Relaxed surfaces of Sr3Rb2Si4Te4O24 (R-3)

Miller indices refer to the conventional cell with roughly a = 5.0 Å, c = 68.2 Å. A slab's termination, or an adsorbate's site, needn't be the most stable one. Unless it was free, the lattice is the bulk crystal's, which may come from another functional.

A (11-29) slab (120 O, 10 Rb, 20 Si, 15 Sr and 20 Te atoms), relaxed in r2SCAN+rVV10 with the first 74 atoms held:
185
Lattice="8.6243 0 0 -1.4374 23.8923 0 0 0 29.0993" pbc="T T F"
O 7.106 20.179 12.301
Rb 7.187 10.521 12.356
O 5.494 23.62 12.356
Te 0 19.009 12.529
Si 5.75 19.009 12.529
O 0.174 23.576 12.489
O 0.166 14.434 12.569
Sr 0 3.54 12.68
O 5.501 14.39 12.705
O 7.106 17.84 12.756
O 6.959 7.431 12.851
O 1.745 7.388 12.982
O 2.957 14.3 12.978
O 4.568 17.745 13.043
Te 1.437 13.128 13.214
Si 4.312 13.125 13.213
O 1.263 17.701 13.176
O 4.232 7.265 13.357
O 2.955 11.958 13.377
Sr 2.875 21.557 13.367
Si 2.875 6.098 13.522
Te 5.75 6.095 13.521
O 5.924 1.521 13.558
O 2.619 1.478 13.691
O 4.23 4.923 13.756
O 5.442 11.835 13.752
O 0.228 11.791 13.883
O 0.081 1.383 13.979
O 1.686 4.833 14.03
Sr 7.187 15.683 14.055
Si 1.437 0.214 14.206
Te 7.187 0.213 14.206
O 7.021 4.788 14.165
O 5.575 19.539 14.246
Rb 0 8.702 14.378
O 0.255 19.495 14.379
O -1.356 22.936 14.433
Rb 2.875 9.742 14.721
O 2.794 19.4 14.666
O 1.182 22.842 14.72
O 4.478 13.656 14.934
Si 1.437 18.231 14.893
Te 4.312 18.231 14.893
O 4.487 22.798 14.854
Sr 4.312 2.762 15.045
O 1.189 13.611 15.069
O 2.794 17.061 15.121
O 2.647 6.653 15.216
O 6.057 6.61 15.347
O 7.269 13.521 15.343
O 0.256 16.967 15.408
O 5.575 16.923 15.541
Si 0 12.346 15.578
Te 5.75 12.349 15.579
O -0.08 6.486 15.722
O 7.267 11.18 15.742
Sr 7.187 20.779 15.732
O 1.612 0.743 15.923
Te 1.437 5.317 15.885
Si 7.187 5.32 15.886
O 6.931 0.699 16.056
O -0.082 4.145 16.121
O 1.13 11.056 16.117
O 4.54 11.013 16.248
O 4.393 0.605 16.344
O 5.998 4.055 16.395
Sr 2.875 14.904 16.42
O 2.708 4.01 16.53
O 1.263 18.76 16.61
Te 1.437 23.327 16.571
Si 4.312 23.328 16.571
Rb 4.312 7.924 16.743
O 4.568 18.716 16.744
O 2.956 22.158 16.798
O 6.707 8.002 7.403
O 1.787 7.363 7.572
Sr 0.233 5.281 8.061
Rb 0.252 9.468 8.387
O 6.055 2.867 8.465
O 4.092 8.541 8.464
O 2.328 2.839 8.621
O 4.246 6.184 8.745
Si 2.842 7.266 8.755
Te 5.663 7.497 8.786
Sr 2.615 22.967 9.086
Rb 2.763 13.028 9.163
O 5.3 21.111 9.256
O 0.083 0.84 9.367
O 6.963 6.203 9.43
O 0.691 21.177 9.442
O -0.017 3.215 9.542
Si 1.39 2.041 9.613
Te 7.145 1.967 9.594
O 1.897 5.861 9.551
O 4.6 14.906 9.858
O 2.455 0.572 10.015
O 2.773 18.946 9.974
O 5.979 0.504 10.06
Sr 3.948 4.137 10.139
O 1.132 14.863 10.065
O 2.506 8.051 10.256
Te 4.352 19.992 10.337
Si 1.451 20.124 10.396
O 6 8.141 10.529
O 7.344 12.885 10.515
O 2.909 21.233 10.543
O 0.433 18.71 10.671
O -0.104 7.929 10.81
O 7.283 15.248 10.828
O 5.495 18.557 10.772
Sr -1.252 22.201 10.85
Si 0.028 14.091 10.915
Te 5.825 14.054 10.895
Te 1.407 6.769 11.205
Si 7.148 6.814 11.172
O 1.668 2.426 11.262
O 6.885 2.285 11.415
O 1.077 12.604 11.371
O 4.636 12.59 11.411
O -0.134 5.655 11.455
Sr 2.652 16.402 11.46
O 4.384 2.142 11.571
O 5.937 5.618 11.639
Rb 3.966 9.836 11.598
Te 2.862 0.998 11.878
Si 5.746 0.964 11.896
O 2.725 5.538 11.863
O 1.152 20.499 12.039
O 2.945 23.705 11.965
O 4.644 20.339 12.149
O 5.456 21.993 16.902
O 7.113 18.619 17
O 0.209 21.935 17.04
O 0.143 12.904 17.219
Si 5.767 17.497 17.233
Te 0.003 17.478 17.272
O 5.546 12.836 17.437
O 7.12 16.302 17.499
O 6.876 5.861 17.648
Rb 7.51 8.636 17.612
O 2.994 12.773 17.59
O 4.634 16.134 17.595
O 1.811 5.86 17.702
O 1.174 15.977 17.786
Sr 0.452 1.828 17.935
Si 4.328 11.639 17.945
Te 1.459 11.681 17.91
Si 2.876 4.381 18.187
Te 5.693 4.404 18.215
O 4.233 3.215 18.251
O 2.96 10.501 18.26
O 0.892 23.842 18.318
O 4.624 23.764 18.264
O 4.176 5.583 18.546
O 5.476 10.33 18.561
Sr 2.612 20.128 18.594
O 7.222 21.109 18.698
Si -0.05 22.268 18.742
O 0.361 10.403 18.848
Te 5.724 22.267 18.759
Sr 7.551 14.408 19.029
O 5.515 17.905 18.961
O 1.793 3.636 19.078
O 0.466 17.813 19.099
O -1.379 23.444 19.122
O 6.878 3.636 19.341
O 2.943 15.203 19.354
Si 1.514 16.401 19.433
Te 4.4 16.447 19.428
O 0.967 12.586 19.536
O 1.02 21.51 19.6
O 4.463 12.242 19.659
O 4.558 21.309 19.741
O 2.835 17.544 19.758
Rb 0.147 5.46 19.996
Te 5.793 10.988 20.314
Si -0.015 11.209 20.345
O 7.213 12.292 20.314
O 5.457 15.429 20.492
O 0.734 15.46 20.467
O 7.365 9.929 20.59
Rb 2.578 9.138 20.942
Sr 2.433 13.531 21.048
O 0.975 11.154 21.574
O 4.82 10.445 21.725

A (2-1-16) slab (120 O, 10 Rb, 20 Si, 15 Sr and 20 Te atoms), relaxed in r2SCAN+rVV10 with the first 77 atoms held:
185
Lattice="8.6243 0 0 2.8748 23.2347 0 0 0 29.4777" pbc="T T F"
O 4.232 7.725 12.277
O 7.267 12.309 12.337
Sr 7.187 21.634 12.307
Rb 8.624 9.482 12.424
O 0.081 0.129 12.523
O 9.754 12.393 12.723
O 2.619 0.194 12.818
O 8.791 14.563 12.814
O 1.612 2.35 12.941
O 4.54 12.423 12.858
Te 4.312 19.014 12.882
Si 10.062 19.013 12.882
O 5.924 0.224 12.955
Si 2.875 6.804 13.012
Te 5.75 6.801 13.013
O 5.501 14.593 12.953
O 6.931 2.38 13.078
O 2.957 14.655 13.234
O 4.393 2.445 13.373
Sr 7.187 16.393 13.457
Sr 8.624 4.174 13.589
O 2.794 18.122 13.673
O 4.23 5.912 13.812
Si 4.312 13.763 14.034
Te 10.062 13.766 14.033
O 8.88 18.187 13.968
O 1.686 5.974 14.093
O 5.575 18.217 14.105
O 9.887 20.343 14.091
Te 2.875 1.553 14.164
Si 5.75 1.554 14.164
O 7.021 6.004 14.232
O 2.647 8.144 14.188
O 4.568 20.373 14.228
O 6.057 8.174 14.323
O 7.106 20.438 14.523
Rb 7.187 11.085 14.622
O 8.544 8.258 14.709
Sr 2.875 22.168 14.739
O 2.955 12.842 14.769
Rb 4.312 10.015 14.856
O 4.393 0.662 14.955
O 5.442 12.927 15.155
O 4.478 15.096 15.245
O 6.931 0.727 15.25
O 8.852 12.956 15.29
Si 5.75 19.547 15.314
Te 8.624 19.547 15.314
O 1.612 0.757 15.387
O 5.924 2.883 15.372
Te 1.437 7.335 15.444
Si 7.187 7.338 15.444
O 9.813 15.127 15.384
O 2.619 2.913 15.509
O 7.269 15.188 15.666
O 8.705 2.978 15.805
Sr 2.875 16.927 15.889
Sr 4.312 4.707 16.021
O 7.106 18.656 16.104
O 8.542 6.446 16.244
O 4.568 18.721 16.4
O 5.998 6.507 16.525
Te 5.75 14.299 16.465
Si 8.624 14.296 16.466
O 9.887 18.751 16.537
O 5.575 20.877 16.522
Si 1.437 2.087 16.596
Te 7.187 2.087 16.596
O 6.959 8.678 16.62
O 2.708 6.538 16.664
O 8.88 20.907 16.659
O 1.745 8.707 16.755
O 2.794 20.972 16.955
O 4.232 8.792 17.14
Rb 2.875 11.619 17.053
O 7.267 13.376 17.201
Sr 7.187 22.701 17.171
Rb 4.556 6.017 7.616
O 8.896 13.55 7.86
O 5.412 13.608 8.03
Rb 7.05 11.46 8.189
O 4.778 1.225 8.406
O 2.933 14.424 8.678
Sr 6.966 15.541 8.837
Si 4.315 13.347 9.139
O 2.398 5.758 9.179
O 3.025 12.096 9.161
Te 10.114 13.261 9.17
O 5.258 17.443 9.225
Te 2.807 0.565 9.253
O 8.855 16.981 9.312
O 4.613 18.808 9.318
O 6.305 5.747 9.379
O 9.877 19.55 9.359
Si 5.524 0.624 9.691
O 7.086 19.393 9.691
O 8.54 7.118 9.798
Sr 3.09 20.732 9.921
O 5.278 12.069 10.194
O 7.127 22.872 10.164
O 9.753 23.036 10.191
O 9.022 12.063 10.263
Te 8.695 18.527 10.343
O 4.572 14.34 10.507
Si 5.857 18.501 10.524
O 4.437 22.966 10.485
O 2.659 1.905 10.576
Te 1.382 6.24 10.598
Si 7.18 6.166 10.62
O 5.835 1.911 10.684
O 9.836 14.272 10.709
Sr 2.852 16.166 10.702
O 7.292 14.105 10.792
O 8.711 1.912 10.936
O 8.54 5.189 11.238
Sr 4.333 3.827 11.295
O 7.112 17.611 11.276
Rb 3.211 10.405 11.406
O 6.919 7.528 11.65
Te 5.753 13.248 11.622
Si 8.642 13.246 11.634
O 4.624 17.648 11.622
O 5.486 19.894 11.615
Si 1.426 1.032 11.746
O 9.953 17.76 11.674
Te 7.236 1.066 11.771
O 1.779 7.646 11.804
O 6.111 5.301 11.865
O 2.616 5.428 11.866
O 8.833 19.825 11.872
O 2.805 19.959 12.14
O 8.694 1.142 17.337
O 2.666 1.275 17.606
O 8.883 15.672 17.612
O 5.388 15.8 17.613
O 9.72 13.455 17.673
Te 4.263 20.035 17.707
Si 10.073 20.069 17.732
O 1.546 3.341 17.804
Si 2.857 7.854 17.843
O 4.58 13.573 17.828
O 6.013 1.207 17.863
O 6.875 3.453 17.856
Te 5.746 7.852 17.856
Rb 8.288 10.696 18.072
O 4.387 3.49 18.202
O 2.959 15.911 18.24
Sr 7.166 17.274 18.183
O 2.788 19.189 18.542
O 4.207 6.995 18.686
Sr 8.647 4.934 18.776
O 1.663 6.828 18.769
O 5.664 19.189 18.794
Si 4.319 14.935 18.857
Te 10.117 14.86 18.88
O 8.84 19.196 18.902
Si 5.642 2.599 18.954
O 6.927 6.76 18.971
O 9.936 21.369 18.992
Te 2.804 2.574 19.135
O 2.477 9.038 19.214
O 6.221 9.032 19.284
O 4.62 21.299 19.287
O 7.247 21.463 19.314
Sr 8.409 0.369 19.557
O 2.959 13.982 19.68
O 4.413 1.707 19.787
Si 5.975 20.477 19.787
O 1.622 1.551 20.119
O 5.194 15.354 20.099
O 6.886 2.293 20.16
O 2.644 4.12 20.165
Te 8.692 20.536 20.225
O 6.241 3.658 20.253
Te 1.385 7.839 20.308
Si 7.184 7.753 20.339
O 8.474 9.005 20.317
O 9.101 15.343 20.299
Sr 4.533 5.559 20.641
O 8.567 6.677 20.8
O 6.721 19.876 21.072
Rb 4.449 9.641 21.289
O 6.087 7.493 21.448
O 2.603 7.551 21.618
Rb 6.943 15.084 21.862

A (10-17) slab (72 O, 6 Rb, 12 Si, 9 Sr and 12 Te atoms), relaxed in r2SCAN+rVV10 with the first 45 atoms held:
111
Lattice="4.9792 0 0 -2.4896 24.8253 0 0 0 28.9136" pbc="T T F"
O 1.436 0.269 12.285
O 1.024 16.936 12.317
Sr 0 20.992 12.282
Si 0 6.389 12.467
Si 2.49 24.036 12.505
O 3.543 5.331 12.687
Sr 2.49 9.434 12.689
O 1.465 13.49 12.654
Si 0 12.469 12.916
O 1.908 19.457 12.874
O 4.064 0.635 13.109
O 1.021 23.15 13.079
O -0.59 7.892 13.283
O 3.514 11.589 13.497
O -0.884 13.899 13.575
O 3.071 17.556 13.717
Te 0 24.616 13.82
Rb 0 2.882 14.022
O -1.611 23.565 14.014
O 0.521 5.974 14.136
Te 2.49 13.052 14.23
O 0.884 11.997 14.418
Sr 0 16.087 14.457
O -0.884 20.176 14.496
Te 2.49 19.122 14.683
O 1.969 1.375 14.777
Rb 2.49 4.466 14.892
O 1.611 8.609 14.899
Te 0 7.558 15.094
O 1.908 14.617 15.197
O 0.884 18.275 15.338
O 1.465 20.584 15.416
O 0.59 24.281 15.631
O 3.405 6.713 15.804
O 3.959 9.023 15.834
O 3.071 12.716 16.04
Si 0 19.705 15.997
O 3.926 2.017 16.227
Sr 2.49 22.74 16.224
O -1.465 18.683 16.259
Si 2.49 0.959 16.447
Si 2.49 8.137 16.409
O 1.054 7.079 16.629
Sr 0 11.182 16.631
O -1.024 15.238 16.596
Rb -0.275 3.771 6.299
O 1.919 3.883 7.748
O 3.907 5.725 7.837
O 2.872 9.447 8.073
O -1.796 23.029 8.487
Si 2.686 5.005 8.558
Sr -0.302 7.851 8.702
O -1.059 11.739 8.806
Si 2.56 10.556 9.16
O 1.819 6.257 9.376
O 1.633 12.073 9.543
O 0.34 15.964 9.631
O 1.019 9.787 9.744
O 0.825 21.71 10.006
Te 2.216 22.853 9.972
O 3.104 4.329 10.103
Rb 0.615 2.55 10.235
Te 0.015 11.311 10.288
Sr 2.453 14.256 10.46
O 1.556 18.43 10.54
O 3.423 10.223 10.622
Te 0.017 17.324 10.795
O 1.835 24.466 10.819
O 4.079 6.906 10.97
Te 2.484 5.828 11.177
O -0.562 12.917 11.256
O -1.652 16.528 11.389
O -1.049 18.826 11.384
O -1.887 22.52 11.632
O 0.902 4.946 11.8
O 1.469 7.269 11.952
Si 2.468 17.977 12.029
O 0.611 11.036 12.114
O -0.611 21.137 16.799
Si 2.511 14.197 16.884
O 1.021 0.079 16.961
O 1.587 2.403 17.113
O 1.887 9.653 17.282
O 1.049 13.348 17.53
O 1.652 15.646 17.525
Te 0.006 1.52 17.737
O 0.562 19.256 17.657
O 3.39 0.442 17.943
O 3.144 7.707 18.094
Te -0.017 14.849 18.118
O 1.556 21.951 18.292
O 3.424 13.743 18.374
Sr 2.526 17.917 18.453
Te -0.015 20.863 18.626
Rb 1.874 4.798 18.678
O 4.365 3.019 18.811
Te 2.763 9.321 18.942
O -0.825 10.464 18.908
O -1.019 22.386 19.169
O -0.34 16.21 19.283
O -1.633 20.1 19.371
O 0.671 1.091 19.538
Si 2.419 21.618 19.753
O 1.059 20.435 20.107
Sr 0.302 24.322 20.212
Si -0.196 2.344 20.356
O 1.796 9.144 20.426
O 2.108 22.726 20.841
O 3.561 1.624 21.077
O 0.571 3.466 21.165
Rb 2.764 3.578 22.614

A (11-29) slab (120 O, 10 Rb, 20 Si, 15 Sr and 20 Te atoms), relaxed in r2SCAN+rVV10 with the first 65 atoms held:
185
Lattice="8.6243 0 0 -1.4374 23.8923 0 0 0 27.4916" pbc="T T F"
O 1.182 20.7 11.705
O 4.23 0.253 11.77
O 5.442 7.165 11.766
O 0.228 7.122 11.897
O 1.686 0.163 12.044
O 7.268 20.606 11.993
Sr 7.187 11.013 12.068
O 7.021 0.119 12.179
Si 0 19.436 12.22
Te 5.75 19.436 12.22
O 5.575 14.869 12.259
Rb 0 4.033 12.392
O 0.255 14.825 12.393
O 7.268 18.267 12.447
Rb 2.875 5.073 12.735
O 2.794 14.731 12.68
O 1.182 18.172 12.734
O 4.478 8.986 12.948
Si 1.437 13.561 12.907
Te 4.312 13.561 12.907
O 4.487 18.128 12.867
O 1.189 8.942 13.083
O 2.794 12.392 13.134
Sr 2.875 21.985 13.058
O 2.647 1.983 13.23
O 6.057 1.94 13.361
O 7.269 8.852 13.357
O 0.256 12.297 13.422
Si 0 7.677 13.591
Te 5.75 7.68 13.593
O 5.575 12.253 13.555
O -0.08 1.817 13.736
Sr 7.187 16.11 13.746
O 7.267 6.51 13.756
Te 1.437 0.647 13.899
Si 7.187 0.65 13.9
O 0.175 19.966 13.937
O 1.13 6.387 14.131
O 5.494 19.922 14.07
O 7.105 23.367 14.135
O 4.54 6.343 14.262
Sr 2.875 10.235 14.433
O 2.956 19.827 14.357
O 4.561 23.277 14.409
O 1.271 23.233 14.544
O 1.263 14.091 14.624
Te 1.437 18.658 14.584
Si 4.312 18.658 14.585
Rb 4.312 3.254 14.757
O 4.568 14.047 14.757
O 2.956 17.489 14.812
O 7.106 13.952 15.045
Rb 7.187 4.294 15.099
O 5.494 17.394 15.099
O 0.174 17.35 15.232
O 0.166 8.208 15.313
Te 0 12.783 15.272
Si 5.75 12.783 15.272
O 5.501 8.164 15.448
Sr 7.187 21.206 15.423
O 7.106 11.614 15.499
O 6.959 1.205 15.594
O 1.745 1.162 15.726
O 2.957 8.074 15.722
O 4.568 11.519 15.787
Rb 2.693 8.461 7.238
O 2.432 16.02 7.687
O 2.356 2.795 7.849
O 4.591 10.407 8.006
O 6.236 2.877 8.088
Te 4.42 15.021 8.136
O 0.874 19.631 8.137
O 1.101 10.351 8.199
O 4.958 19.973 8.263
O 7.339 8.493 8.49
O 2.942 13.797 8.519
O 0.334 13.995 8.638
Si 1.694 14.933 8.587
Sr 7.22 18.854 8.693
Sr 2.647 23.439 8.74
O 5.647 13.764 8.865
Rb 4.304 4.414 8.951
Te 5.816 9.552 9.03
Si 0.009 9.606 9.066
O 5.69 20.994 9.137
O 8.475 1.107 9.151
Si 7.131 2.283 9.219
O -0.095 3.529 9.163
O 7.264 10.764 9.177
Te 1.341 2.316 9.253
O 0.988 8.021 9.41
O 4.716 7.997 9.442
O 0.583 21.979 9.431
O 3.117 21.335 9.548
Sr 2.711 11.633 9.643
O 6.037 0.827 9.731
Rb 7.371 6.065 9.755
Te 1.396 20.303 9.773
O 2.557 0.93 9.863
O 4.54 15.641 9.926
Si 4.299 20.118 9.887
O 1.361 15.619 10.064
O 2.933 19.064 10.068
O 7.099 15.518 10.271
O 5.427 18.814 10.434
Si 5.752 14.308 10.538
O 0.1 18.984 10.53
Te -0.061 14.348 10.575
Sr 7.232 22.71 10.635
O 6.9 2.786 10.847
O 0.264 9.856 10.75
O 5.463 9.763 10.867
O 7.095 13.183 10.86
O 1.788 2.824 11.02
O 2.983 9.576 10.952
O 4.531 13.087 11.045
Te 1.46 8.411 11.227
Si 4.327 8.412 11.222
O 1.236 13.032 11.156
O 4.229 2.58 11.287
O 2.986 7.251 11.32
Sr 2.931 16.961 11.424
Te 5.745 1.413 11.543
O 4.537 20.767 11.542
Si 2.874 1.44 11.561
Te 1.441 6.914 15.948
Si 4.313 6.887 15.931
O 1.213 11.452 15.95
Sr 2.818 15.259 16.068
O 4.201 1.076 16.172
O 2.958 5.747 16.205
O 4.514 19.188 16.336
Si 1.422 23.807 16.269
Te 4.289 23.808 16.265
O 1.219 19.132 16.447
O 5.399 5.503 16.472
O 2.767 22.643 16.539
O 0.287 5.541 16.645
O 7.279 19.037 16.632
O 0.287 22.456 16.624
O 5.485 22.364 16.741
Sr 7.141 9.509 16.856
Te 5.811 17.871 16.916
O 5.65 13.235 16.961
Si -0.002 17.911 16.954
O 0.322 13.405 17.057
O 7.275 16.701 17.221
O 2.816 13.155 17.424
O 4.388 16.6 17.427
O 4.63 7.397 17.628
Si 1.45 12.101 17.604
O 1.21 16.578 17.566
Rb 8.44 2.262 17.737
Te 4.354 11.916 17.718
O 1.15 7.5 17.761
Sr 3.038 20.586 17.848
O 2.633 10.884 17.943
O 2.471 0.33 18.05
O 6.199 0.306 18.081
O 5.167 10.24 18.061
Te 5.846 6.011 18.239
O 7.282 4.797 18.329
Si 0.055 6.044 18.273
O 7.336 7.22 18.341
O 7.11 21.456 18.315
O 0.06 11.226 18.355
Si 5.741 22.613 18.426
Rb 2.883 3.913 18.541
Te -0.066 22.667 18.461
O 0.103 18.455 18.627
Sr 3.103 8.78 18.752
Sr 7.154 13.366 18.798
Si 4.056 17.286 18.905
O 5.416 18.224 18.853
O 2.808 18.422 18.972
O 7.035 23.726 19.001
O 0.792 12.246 19.229
O 4.649 21.868 19.293
O 0.951 5.45 19.403
O 4.876 12.588 19.355
Te 1.329 17.199 19.355
O 1.159 21.812 19.486
O 4.831 5.532 19.642
O 3.318 16.199 19.805
Rb 3.056 23.758 20.254

A (10-11) slab (72 O, 6 Rb, 12 Si, 9 Sr and 12 Te atoms), relaxed in r2SCAN+rVV10 with the first 51 atoms held:
111
Lattice="4.9792 0 0 -2.4896 22.7403 0 0 0 29.9059" pbc="T T F"
O 0.884 1.747 12.235
Si 0 20.154 12.254
O 1.465 21.202 12.362
O -1.465 19.127 12.494
O 1.574 9.259 12.635
Te 0 14.792 12.593
O 3.368 7.168 12.827
O 1.611 15.845 12.775
Te 0 8.221 13.009
O 3.405 13.754 12.967
O 1.465 3.886 13.109
O 3.514 1.81 13.24
Si 0 2.859 13.349
O -0.884 21.266 13.367
O 0.884 19.191 13.498
Te 2.49 20.245 13.688
O -1.021 15.91 13.796
O 1.054 13.811 13.867
Si 2.49 14.88 14.028
Rb 2.49 11.051 14.27
O -0.521 9.375 14.457
O 4.398 3.983 14.637
Sr 2.49 5.627 14.614
O 0.59 7.279 14.591
O 0.582 1.907 14.768
Sr 2.49 0.273 14.953
O 1.908 21.378 15.138
O 1.899 16.006 15.314
Sr 0 17.658 15.292
O -1.908 19.303 15.269
O 3.01 13.911 15.449
Rb 0 12.235 15.636
Si 0 8.406 15.878
O 1.436 9.475 16.039
O 3.51 7.376 16.11
Te 0 3.041 16.218
O 1.606 4.095 16.407
O 3.373 2.019 16.539
Si 2.49 20.426 16.557
O -1.024 21.475 16.665
O 1.024 19.4 16.797
O -0.915 9.532 16.939
Te 2.49 15.065 16.897
O 0.878 7.44 17.131
O -0.878 16.118 17.079
Te 2.49 8.493 17.313
O 0.915 14.026 17.271
O 3.955 4.158 17.412
O 1.024 2.083 17.544
Si 2.49 3.132 17.652
O 1.606 21.539 17.671
O 3.086 8.964 7.581
Rb 0.105 11.208 7.787
O 1.158 19.078 8.047
O -1.131 20.775 7.961
O 0.911 6.891 8.345
Si 2.505 19.946 8.459
Te 2.244 7.991 8.849
O -0.439 13.513 8.893
O 1.602 21.124 9.199
O -1.566 18.843 9.3
O 1.516 15.463 9.417
Te 0.015 19.992 9.403
Si 0.321 14.529 9.831
O 3.172 7.132 10.231
O 1.769 9.199 10.167
O 2.028 3.997 10.458
Sr 0.026 5.236 10.461
O 2.977 1.458 10.575
Rb 2.971 12.083 10.791
O -0.653 21.078 10.783
Sr 4.919 0.177 10.868
O -0.6 15.619 10.947
Sr 2.41 17.105 10.874
O 0.665 19.041 10.895
O 0.656 13.579 11.241
Si 2.495 8.191 11.655
O 3.919 9.208 11.707
Te 2.494 2.777 11.805
O 1.046 7.12 11.773
O 4.131 3.809 12.122
O -1.641 19.477 17.784
O 1.444 16.165 18.133
Te -0.004 20.509 18.101
O -1.429 14.078 18.199
Si -0.006 15.095 18.251
O 1.833 9.706 18.665
Sr 0.06 0.368 19.038
O 1.825 4.245 19.011
Sr 0.08 6.181 19.032
O 3.089 7.667 18.959
O 3.142 2.208 19.123
Rb -0.481 11.202 19.115
O -0.488 21.827 19.331
Sr 2.463 18.05 19.445
O 0.462 19.289 19.448
O 0.721 14.086 19.739
O -0.682 16.154 19.675
Si 2.169 8.756 20.075
Te 2.474 3.293 20.503
O 0.973 7.823 20.489
O 4.056 4.442 20.606
O 0.888 2.161 20.707
O 2.928 9.773 21.012
Te 0.246 15.294 21.057
Si -0.015 3.339 21.447
O 1.579 16.394 21.561
O 3.62 2.511 21.945
O 1.332 4.208 21.859
Rb 2.385 12.078 22.119
O -0.596 14.321 22.324

A (0 1 -1 11) slab (72 O, 6 Rb, 12 Si, 9 Sr and 12 Te atoms), relaxed in r2SCAN+rVV10 with the first 41 atoms held:
111
Lattice="4.9792 0 0 2.4896 27.6595 0 0 0 26.5764" pbc="T T F"
O 1.021 4.84 11.538
O 1.969 7.434 11.488
O 3.959 15.425 11.5
O 3.01 12.831 11.55
O 4.398 0.636 11.812
Si 2.49 5.79 11.998
O 5.863 25.575 12.078
O 3.368 4.255 12.377
Rb 4.979 8.861 12.386
O 4.398 21.335 12.415
O 3.514 18.754 12.483
Te 2.49 26.574 12.463
O 1.899 14.555 12.749
Sr 2.49 1.938 12.817
O 3.926 6.527 12.789
Si 4.979 19.707 12.934
O 3.514 24.999 12.905
O 5.894 11.788 13.048
Te 4.979 4.966 13.175
O 5.863 18.178 13.309
Sr 2.49 22.73 13.288
O 4.095 27.281 13.267
Te 2.49 12.834 13.401
O 1.574 6.012 13.529
Si 4.979 25.753 13.643
O 6.445 20.46 13.672
O 0.59 3.244 13.828
O 3.543 11.272 13.788
Sr 4.979 15.862 13.759
Te 2.49 18.885 14.113
O 6.445 26.706 14.093
Rb 2.49 8.938 14.191
O 4.101 13.545 14.199
O 5.561 24.124 14.161
O 4.095 19.884 14.498
Si 4.979 12.009 14.579
O 3.071 17.164 14.765
O 4.459 4.969 15.026
O 1.469 12.96 15.038
O 3.51 2.375 15.076
O 5.5 10.366 15.088
Rb 2.149 9.974 6.638
O 4.561 9.195 7.374
O 2.153 3.017 8.187
O 5.254 16.264 8.241
O 0.929 0.456 8.576
O 5.338 6.877 8.74
Si 4.998 8.488 8.716
O 7.051 23.664 8.779
O 6.017 21.262 9.034
Te 2.466 1.465 9.087
O 1.397 9.163 9.338
O 4.592 17.188 9.317
O 6.01 27.523 9.3
Sr 5.022 4.483 9.356
O 3.45 14.381 9.438
Te 2.479 7.423 9.6
Si 2.397 22.348 9.614
O 3.318 20.788 9.711
Sr 5.227 25.032 9.655
O 4.144 2.108 9.791
Te 5.011 15.331 9.936
O 3.934 8.713 9.986
Si 4.997 0.548 10.11
Rb 4.885 11.46 10.246
O 6.092 13.796 10.157
Sr 2.416 18.433 10.212
O 3.95 22.995 10.306
O 3.076 5.628 10.356
Te 4.946 21.382 10.576
O 3.071 26.591 10.606
O 1.458 1.54 10.668
O 1.635 16.052 10.712
Si 2.522 14.453 11.034
O 6.514 22.409 11.101
O 5.518 19.624 11.217
O 4.441 25.835 15.36
Si 4.947 3.346 15.543
O 3.444 23.05 15.475
O 0.854 1.748 15.864
O 6.01 16.26 15.908
O 1.909 18.868 15.97
Te 5.013 24.077 16
O 4.392 12.171 16.221
Rb 2.584 6.339 16.33
O 6.008 22.464 16.27
O 1.377 4.004 16.419
Sr 2.563 27.026 16.365
Si 2.472 17.252 16.466
Te 2.458 2.468 16.64
O 3.534 9.086 16.591
O 3.324 15.691 16.785
Sr 4.731 20.428 16.921
O 6.64 24.671 16.865
Te 4.99 10.376 16.976
Si 2.582 23.112 16.962
O 4.019 3.418 17.138
O 1.092 8.637 17.238
Sr 2.447 13.317 17.22
O 2.877 0.612 17.26
O 3.949 17.937 17.276
Te 5.003 16.335 17.49
O 3.941 24.197 17.543
O 2.131 10.923 17.836
O 2.907 21.795 17.797
Si 2.471 9.312 17.861
O 1.561 17.344 18
O 2.215 1.536 18.335
O 5.315 14.783 18.389
O 2.908 8.605 19.203
Rb 5.32 7.825 19.938
